Relaxed structures: P4/nmm CuMnAs(001) on Fdd2 TiP2S6(100)

8 cells of CuMnAs(001) on 1 of TiP2S6(100), with [1-10] along [010]; the film is strained by +3.6% and −1.4% in the plane and −1.2% along its normal. The learned potential PET-MAD placed the film on the substrate, for up to three pairs of terminations. DFT then relaxed up to 6 Å on each side of the interface, with the rest of the substrate held and the rest of the film rigid, and the same atoms of each slab alone.

The interface (32 As, 32 Cu, 32 Mn, 20 P, 60 S and 10 Ti atoms), relaxed in r2SCAN+rVV10:
186
Lattice="11.07 0 0 -5.535 10.5319 0 0 0 46.08" pbc="T T F"
S 7.407 0.259 7.125
S 8.138 3.623 7.399
P 7.427 1.815 8.224
S 5.141 5.648 8.658
S 5.674 8.954 9.008
S -0.288 1.654 9.142
S 5.776 2.41 9.275
Ti 7.094 4.406 9.283
P 5.964 7.119 9.769
P 8.917 1.783 9.912
S -3.229 6.522 10.227
S 2.419 0.289 10.71
Ti 11.048 0.005 10.895
S 8.623 3.552 10.914
S 2.538 3.619 11.021
S 8.647 0.176 11.105
S 2.896 7.027 11.112
P 4.831 7.132 11.684
P 2.087 1.854 11.924
S 5.469 8.806 12.622
S 0.234 1.638 12.697
S 0.334 5.537 12.673
Ti 2.753 5.269 12.8
S 5.201 5.484 12.778
S 5.335 1.664 12.927
S 0.223 8.876 12.95
P 3.464 1.858 13.66
P 0.696 7.123 13.865
S 7.962 0.273 14.593
S 3.02 3.612 14.575
S 2.557 6.91 14.617
Ti 5.535 0.005 14.716
S 3.108 0.273 14.84
S -2.557 6.91 14.815
S 8.05 3.612 14.858
P -0.696 7.123 15.568
P 7.606 1.858 15.773
S 5.745 1.644 16.526
S 5.875 5.539 16.501
S -0.253 8.878 16.483
Ti -2.768 5.271 16.625
S -0.21 1.644 16.724
S -0.34 5.539 16.748
S 5.788 8.878 16.766
P 8.999 1.858 17.476
P 6.231 7.123 17.682
S 2.427 0.273 18.409
S 8.555 3.612 18.392
S -2.978 6.91 18.434
Ti 0 0.005 18.533
S 2.978 6.91 18.632
S 8.643 0.273 18.657
S 2.515 3.612 18.674
P 4.839 7.123 19.385
P 2.071 1.858 19.59
S 0.21 1.644 20.343
S 0.34 5.539 20.318
S 5.282 8.878 20.3
Ti 2.768 5.271 20.442
S 5.325 1.644 20.54
S 5.195 5.539 20.565
S 0.253 8.878 20.583
P 3.464 1.858 21.293
P 0.714 7.134 21.486
S 7.991 0.46 22.104
S 3.007 3.617 22.208
S 2.603 6.943 22.199
Ti 5.579 0.03 22.359
S 3.156 0.282 22.522
S 8.218 3.8 22.871
S -2.45 6.888 23.095
P 7.645 1.944 23.424
P -0.46 7.103 23.362
S 5.746 1.726 24.083
S 0.026 8.908 24.171
S 0.213 5.455 24.326
S -0.365 0.828 24.728
Ti -2.144 5.197 24.807
S -4.419 8.951 24.918
P 8.888 1.473 25.176
S 6.611 5.768 25.505
Ti 4.571 9.231 25.956
S 3.101 7.387 26.084
S 2.368 10.464 26.102
S 8.961 3.227 26.264
P 5.33 4.271 26.387
P 6.719 7.749 26.559
Cu 3.388 5.29 26.847
S -1.408 6.301 26.936
S 4.228 1.01 26.972
S 1.559 3.837 27.006
Cu 5.694 2.613 28.003
Cu -2.724 7.842 28.116
Cu 0.013 2.509 28.176
Cu 2.954 2.5 28.198
Cu 0.172 5.173 28.199
Cu 0.05 7.762 28.165
Cu 5.254 7.764 28.249
Cu 2.653 7.922 28.181
Cu -2.825 10.408 28.246
Cu 0.176 10.359 28.21
Cu 8.466 0.024 28.272
Cu 8.308 2.666 28.343
Cu 5.49 10.397 28.286
Cu 5.521 5.146 28.422
Cu 8.291 5.26 28.498
As 1.355 1.169 29.805
As 6.959 1.253 29.784
As 1.463 6.489 29.807
As -1.356 9.052 29.767
As 4.15 3.818 29.926
As -1.317 3.888 29.878
As 6.83 6.534 29.889
As 4.083 9.105 29.876
Mn 1.524 3.86 30.125
Mn 4.2 1.207 30.214
Mn -4.125 9.101 30.234
Mn 1.35 9.1 30.225
Mn 9.748 1.282 30.269
Mn 6.867 3.845 30.321
Mn 4.046 6.406 30.286
Mn -1.232 6.485 30.339
Mn 1.365 1.193 32.314
Mn 6.938 1.207 32.293
Mn 1.367 6.492 32.309
Mn -1.391 9.082 32.287
Mn -1.4 3.836 32.356
Mn 4.151 3.813 32.378
Mn 6.879 6.46 32.369
Mn 4.136 9.096 32.364
As 1.373 3.833 32.731
As 4.141 1.177 32.759
As 9.683 1.196 32.782
As 6.917 3.826 32.811
As -1.387 6.468 32.811
As 4.127 6.47 32.793
As -4.15 9.102 32.762
As 1.364 9.12 32.755
Cu -0.011 2.515 34.431
Cu 2.757 2.515 34.431
Cu 5.524 2.515 34.431
Cu 8.292 2.515 34.431
Cu -0.011 5.148 34.431
Cu 2.757 5.148 34.431
Cu 5.524 5.148 34.431
Cu 8.292 5.148 34.431
Cu -2.778 7.78 34.431
Cu -0.01 7.78 34.431
Cu 2.757 7.78 34.431
Cu 5.524 7.78 34.431
Cu -2.778 10.414 34.431
Cu -0.011 10.414 34.431
Cu 2.757 10.414 34.431
Cu 5.524 10.414 34.431
As 1.373 1.198 36.066
As 6.908 1.198 36.066
As -1.394 3.831 36.066
As 4.141 3.831 36.066
As 1.373 6.464 36.066
As 6.908 6.464 36.066
As -1.394 9.097 36.066
As 4.141 9.097 36.066
Mn 4.141 1.198 36.535
Mn 9.676 1.198 36.535
Mn 1.373 3.831 36.535
Mn 6.908 3.831 36.535
Mn -1.394 6.464 36.535
Mn 4.141 6.464 36.535
Mn -4.162 9.097 36.535
Mn 1.373 9.097 36.535
Mn 1.373 1.198 38.519
Mn 6.908 1.198 38.519
Mn -1.394 3.831 38.519
Mn 4.141 3.831 38.519
Mn 1.373 6.464 38.519
Mn 6.908 6.464 38.519
Mn -1.394 9.097 38.519
Mn 4.141 9.097 38.519
As 4.141 1.198 38.988
As 9.676 1.198 38.988
As 1.373 3.831 38.988
As 6.908 3.831 38.988
As -1.394 6.464 38.988
As 4.141 6.464 38.988
As -4.162 9.097 38.988
As 1.373 9.097 38.988

The strained slab of P4/nmm CuMnAs(001) alone (32 As, 32 Cu and 32 Mn atoms), relaxed in r2SCAN+rVV10:
96
Lattice="11.07 0 0 -5.535 10.5319 0 0 0 24" pbc="T T F"
Cu 0.024 2.544 6.731
Cu 2.792 2.544 6.729
Cu 5.559 2.544 6.731
Cu 8.327 2.544 6.729
Cu 0.024 5.177 6.729
Cu 2.791 5.177 6.731
Cu 5.559 5.177 6.729
Cu 8.326 5.177 6.731
Cu -2.743 7.81 6.729
Cu 0.024 7.81 6.731
Cu 2.792 7.81 6.729
Cu 5.559 7.81 6.731
Cu -2.744 10.443 6.731
Cu 0.024 10.443 6.729
Cu 2.791 10.443 6.731
Cu 5.559 10.443 6.729
As 1.408 1.228 8.215
As 6.943 1.228 8.215
As -1.36 3.861 8.215
As 4.175 3.861 8.215
As 1.408 6.494 8.215
As 6.943 6.494 8.215
As -1.36 9.127 8.215
As 4.175 9.127 8.215
Mn 4.175 1.228 8.646
Mn 9.71 1.228 8.646
Mn 1.407 3.861 8.646
Mn 6.942 3.861 8.646
Mn -1.36 6.494 8.646
Mn 4.175 6.494 8.646
Mn -4.128 9.127 8.646
Mn 1.407 9.127 8.646
Mn 1.405 1.233 10.717
Mn 6.94 1.233 10.717
Mn -1.363 3.866 10.717
Mn 4.173 3.866 10.717
Mn 1.405 6.499 10.717
Mn 6.94 6.499 10.717
Mn -1.363 9.132 10.717
Mn 4.172 9.132 10.717
As 4.172 1.234 11.155
As 9.707 1.234 11.155
As 1.405 3.867 11.155
As 6.94 3.867 11.155
As -1.363 6.5 11.155
As 4.172 6.5 11.155
As -4.13 9.133 11.155
As 1.405 9.133 11.155
Cu 0.021 2.552 12.817
Cu 2.788 2.552 12.817
Cu 5.556 2.552 12.817
Cu 8.323 2.552 12.817
Cu 0.021 5.185 12.817
Cu 2.788 5.185 12.817
Cu 5.556 5.185 12.817
Cu 8.323 5.185 12.817
Cu -2.747 7.817 12.817
Cu 0.021 7.817 12.817
Cu 2.788 7.817 12.817
Cu 5.556 7.817 12.817
Cu -2.747 10.45 12.817
Cu 0.021 10.45 12.817
Cu 2.788 10.45 12.817
Cu 5.556 10.45 12.817
As 1.404 1.235 14.453
As 6.939 1.235 14.453
As -1.363 3.868 14.453
As 4.172 3.868 14.453
As 1.404 6.501 14.453
As 6.939 6.501 14.453
As -1.363 9.134 14.453
As 4.172 9.134 14.453
Mn 4.172 1.235 14.921
Mn 9.707 1.235 14.921
Mn 1.404 3.868 14.921
Mn 6.939 3.868 14.921
Mn -1.363 6.501 14.921
Mn 4.172 6.501 14.921
Mn -4.131 9.134 14.921
Mn 1.404 9.134 14.921
Mn 1.404 1.235 16.906
Mn 6.939 1.235 16.906
Mn -1.363 3.868 16.906
Mn 4.172 3.868 16.906
Mn 1.404 6.501 16.906
Mn 6.939 6.501 16.906
Mn -1.363 9.134 16.906
Mn 4.172 9.134 16.906
As 4.172 1.235 17.375
As 9.707 1.235 17.375
As 1.404 3.868 17.375
As 6.939 3.868 17.375
As -1.363 6.501 17.375
As 4.172 6.501 17.375
As -4.131 9.134 17.375
As 1.404 9.134 17.375

The interface (32 As, 32 Cu, 32 Mn, 20 P, 60 S and 10 Ti atoms), relaxed in r2SCAN+rVV10:
186
Lattice="11.07 0 0 -5.535 10.5319 0 0 0 46.08" pbc="T T F"
S 7.407 0.259 6.692
S 8.138 3.623 6.967
P 7.427 1.815 7.792
S 5.141 5.648 8.226
S 5.674 8.954 8.575
S -0.288 1.654 8.71
S 5.776 2.41 8.843
Ti 7.094 4.406 8.851
P 5.964 7.119 9.337
P 8.917 1.783 9.48
S -3.229 6.522 9.795
S 2.419 0.289 10.278
Ti 11.048 0.005 10.463
S 8.623 3.552 10.482
S 2.538 3.619 10.589
S 8.647 0.176 10.673
S 2.896 7.027 10.68
P 4.831 7.132 11.252
P 2.087 1.854 11.492
S 0.334 5.537 12.241
S 5.469 8.806 12.19
S 0.234 1.638 12.265
S 5.201 5.484 12.346
Ti 2.753 5.269 12.368
S 5.335 1.664 12.494
S 0.223 8.876 12.518
P 3.464 1.858 13.227
P 0.696 7.123 13.433
S 3.02 3.612 14.143
S 7.962 0.273 14.161
S 2.557 6.91 14.185
Ti 5.535 0.005 14.284
S 3.108 0.273 14.408
S 8.05 3.612 14.425
S -2.557 6.91 14.383
P -0.696 7.123 15.136
P 7.606 1.858 15.341
S 5.745 1.644 16.094
S 5.875 5.539 16.069
S -0.253 8.878 16.051
Ti -2.768 5.271 16.193
S -0.21 1.644 16.291
S -0.34 5.539 16.316
S 5.788 8.878 16.334
P 8.999 1.858 17.044
P 6.231 7.123 17.249
S 2.427 0.273 17.977
S 8.555 3.612 17.96
S -2.978 6.91 18.002
Ti 0 0.005 18.101
S 8.643 0.273 18.225
S 2.515 3.612 18.242
S 2.978 6.91 18.2
P 4.839 7.123 18.953
P 2.071 1.858 19.158
S 0.21 1.644 19.91
S 0.34 5.539 19.886
S 5.282 8.878 19.868
Ti 2.768 5.271 20.009
S 5.325 1.644 20.108
S 5.195 5.539 20.133
S 0.253 8.878 20.151
P 3.464 1.858 20.861
P 0.687 7.123 21.073
S 8.032 0.133 21.784
S 3.002 3.615 21.771
S 2.554 6.907 21.813
Ti 5.568 0.013 21.905
S 8.388 3.466 21.962
S -2.535 6.875 22.031
S 3.144 0.29 22.087
P -0.681 7.148 22.805
P 7.77 1.784 22.9
S 5.874 1.685 23.625
S 6.024 4.94 23.593
Ti -2.671 5.156 23.745
S 5.089 7.968 23.72
S -0.245 8.921 23.695
S -0.286 5.612 24.038
S -0.168 1.099 24.157
P 9.034 1.709 24.709
P 5.963 6.505 24.882
Ti 4.629 9.667 25.241
S 8.873 3.528 25.54
S -3.194 6.734 25.546
S 8.185 0.266 25.903
S 2.907 6.499 26.466
S 5.144 3.837 26.64
P 4.779 5.819 26.736
S 5.987 9.203 26.803
As 5.412 1.023 28.628
As -0.251 6.37 28.58
As -0.174 1.24 28.696
As 2.339 3.614 28.668
As 8.214 3.756 28.739
As 5.744 6.596 28.682
As 2.493 9.016 28.73
As -2.543 9.064 28.655
Mn 2.281 6.234 28.836
Mn -2.765 6.434 28.917
Mn 8.142 1.129 28.995
Mn 5.578 3.607 28.976
Mn 5.032 9.193 28.996
Mn 2.613 1.078 29.051
Mn -0.236 3.772 29.111
Mn -0.054 9.009 29.109
Mn 5.382 1.081 31.113
Mn 2.559 3.704 31.118
Mn 5.271 6.334 31.134
Mn -0.21 6.366 31.078
Mn -2.887 9.012 31.106
Mn -0.166 1.114 31.158
Mn 8.152 3.745 31.199
Mn 2.587 9.015 31.18
As 2.59 6.352 31.516
As 2.602 1.092 31.638
As 8.136 1.114 31.635
As 5.352 3.724 31.575
As -2.966 6.377 31.583
As 5.364 8.997 31.577
As -0.183 3.748 31.679
As -0.143 8.986 31.673
Cu 3.99 2.422 33.235
Cu 6.732 2.428 33.239
Cu 1.241 5.07 33.229
Cu 3.955 5.05 33.225
Cu 6.732 5.054 33.234
Cu -1.573 7.672 33.237
Cu 1.251 7.659 33.24
Cu 3.973 7.677 33.229
Cu 6.749 7.686 33.226
Cu -4.327 10.301 33.235
Cu 3.997 10.31 33.242
Cu 1.222 2.417 33.26
Cu 9.507 2.417 33.267
Cu -1.574 5.076 33.256
Cu -1.549 10.314 33.253
Cu 1.229 10.323 33.263
As -0.169 1.103 34.884
As 5.366 1.103 34.884
As 2.599 3.736 34.884
As 8.134 3.736 34.884
As -0.169 6.369 34.884
As 5.366 6.369 34.884
As -2.936 9.002 34.884
As 2.599 9.002 34.884
Mn 2.599 1.103 35.353
Mn 8.134 1.103 35.353
Mn -0.169 3.736 35.353
Mn 5.366 3.736 35.353
Mn -2.936 6.369 35.353
Mn 2.599 6.369 35.353
Mn -0.169 9.002 35.353
Mn 5.366 9.002 35.353
Mn -0.169 1.103 37.337
Mn 5.366 1.103 37.337
Mn 2.599 3.736 37.337
Mn 8.134 3.736 37.337
Mn -0.169 6.369 37.337
Mn 5.366 6.369 37.337
Mn -2.936 9.002 37.337
Mn 2.599 9.002 37.337
As 2.599 1.103 37.806
As 8.134 1.103 37.806
As -0.169 3.736 37.806
As 5.366 3.736 37.806
As -2.936 6.369 37.806
As 2.599 6.369 37.806
As -0.169 9.002 37.806
As 5.366 9.002 37.806
Cu 1.215 2.419 39.441
Cu 3.982 2.419 39.441
Cu 6.75 2.419 39.441
Cu 9.517 2.419 39.441
Cu -1.553 5.052 39.441
Cu 1.215 5.052 39.441
Cu 3.982 5.052 39.441
Cu 6.75 5.052 39.441
Cu -1.553 7.685 39.441
Cu 1.215 7.685 39.441
Cu 3.982 7.685 39.441
Cu 6.75 7.685 39.441
Cu -4.32 10.318 39.441
Cu -1.553 10.318 39.441
Cu 1.215 10.318 39.441
Cu 3.982 10.318 39.441

The strained slab of P4/nmm CuMnAs(001) alone (32 As, 32 Cu and 32 Mn atoms), relaxed in r2SCAN+rVV10:
96
Lattice="11.07 0 0 -5.535 10.5319 0 0 0 24" pbc="T T F"
As -0.153 1.098 6.562
As 5.382 1.098 6.562
As 2.614 3.731 6.562
As 8.149 3.731 6.562
As -0.153 6.364 6.562
As 5.382 6.364 6.562
As -2.921 8.997 6.562
As 2.615 8.997 6.562
Mn 2.615 1.098 6.964
Mn 8.15 1.098 6.964
Mn -0.153 3.731 6.964
Mn 5.382 3.731 6.964
Mn -2.92 6.364 6.964
Mn 2.615 6.364 6.964
Mn -0.153 8.997 6.964
Mn 5.382 8.997 6.964
Mn -0.155 1.102 9.041
Mn 5.38 1.102 9.041
Mn 2.612 3.735 9.041
Mn 8.147 3.735 9.041
Mn -0.155 6.367 9.041
Mn 5.38 6.367 9.041
Mn -2.923 9 9.041
Mn 2.612 9 9.041
As 2.612 1.102 9.565
As 8.147 1.102 9.565
As -0.156 3.735 9.565
As 5.379 3.735 9.565
As -2.923 6.368 9.565
As 2.612 6.368 9.565
As -0.156 9.001 9.565
As 5.379 9.001 9.565
Cu 1.228 2.419 11.179
Cu 3.995 2.419 11.177
Cu 6.763 2.419 11.179
Cu 9.53 2.419 11.177
Cu -1.54 5.052 11.179
Cu 1.227 5.052 11.177
Cu 3.995 5.052 11.179
Cu 6.762 5.052 11.177
Cu -1.54 7.685 11.177
Cu 1.228 7.685 11.179
Cu 3.995 7.685 11.177
Cu 6.763 7.685 11.179
Cu -4.308 10.318 11.177
Cu -1.54 10.318 11.179
Cu 1.227 10.318 11.177
Cu 3.995 10.318 11.179
As -0.157 1.104 12.817
As 5.378 1.104 12.817
As 2.611 3.737 12.817
As 8.146 3.737 12.817
As -0.157 6.37 12.817
As 5.378 6.37 12.817
As -2.924 9.003 12.817
As 2.611 9.003 12.817
Mn 2.611 1.104 13.286
Mn 8.146 1.104 13.286
Mn -0.157 3.737 13.286
Mn 5.378 3.737 13.286
Mn -2.924 6.37 13.286
Mn 2.611 6.37 13.286
Mn -0.157 9.003 13.286
Mn 5.378 9.003 13.286
Mn -0.157 1.104 15.271
Mn 5.378 1.104 15.271
Mn 2.611 3.737 15.271
Mn 8.146 3.737 15.271
Mn -0.157 6.37 15.271
Mn 5.378 6.37 15.271
Mn -2.924 9.003 15.271
Mn 2.611 9.003 15.271
As 2.611 1.104 15.74
As 8.146 1.104 15.74
As -0.157 3.737 15.74
As 5.378 3.737 15.74
As -2.924 6.37 15.74
As 2.611 6.37 15.74
As -0.157 9.003 15.74
As 5.378 9.003 15.74
Cu 1.227 2.421 17.375
Cu 3.995 2.421 17.375
Cu 6.762 2.421 17.375
Cu 9.53 2.421 17.375
Cu -1.54 5.054 17.375
Cu 1.227 5.054 17.375
Cu 3.995 5.054 17.375
Cu 6.762 5.054 17.375
Cu -1.54 7.687 17.375
Cu 1.227 7.687 17.375
Cu 3.995 7.687 17.375
Cu 6.762 7.687 17.375
Cu -4.308 10.319 17.375
Cu -1.54 10.319 17.375
Cu 1.227 10.319 17.375
Cu 3.995 10.319 17.375
